Relaxed crystal structures

MgAl2Te4 (Pna21), relaxed in r2SCAN+rVV10:
{"group": "Pna2_1", "cell": {"a": 14.765, "b": 8.706, "c": 7.053}, "sites": [["Mg", "4a", 0.3343, 0.0065, 0], ["Al", "4a", 0.0882, 0.7666, -0.0013], ["Al", "4a", 0.335, 0.5127, 0.0006], ["Te", "4a", 0.077, 0.2486, 0.3549], ["Te", "4a", 0.0789, 0.7707, 0.3716], ["Te", "4a", 0.3367, 1.0046, 0.3975], ["Te", "4a", 0.3429, 0.5236, 0.374]]}

MgAl2Te4 (Pc), relaxed in r2SCAN+rVV10:
{"group": "Pn", "cell": {"a": 8.704, "b": 7.356, "c": 7.047, "beta": 89.76}, "sites": [["Mg", "2a", 0.25, 0.3364, 0], ["Al", "2a", 0.4988, 0.8246, 0.0012], ["Al", "2a", 0.7465, 0.3257, 0.003], ["Te", "2a", 0.0097, 0.8445, 0.3562], ["Te", "2a", 0.4882, 0.8476, 0.3743], ["Te", "2a", 0.2574, 0.332, 0.3988], ["Te", "2a", 0.737, 0.3035, 0.3766]]}
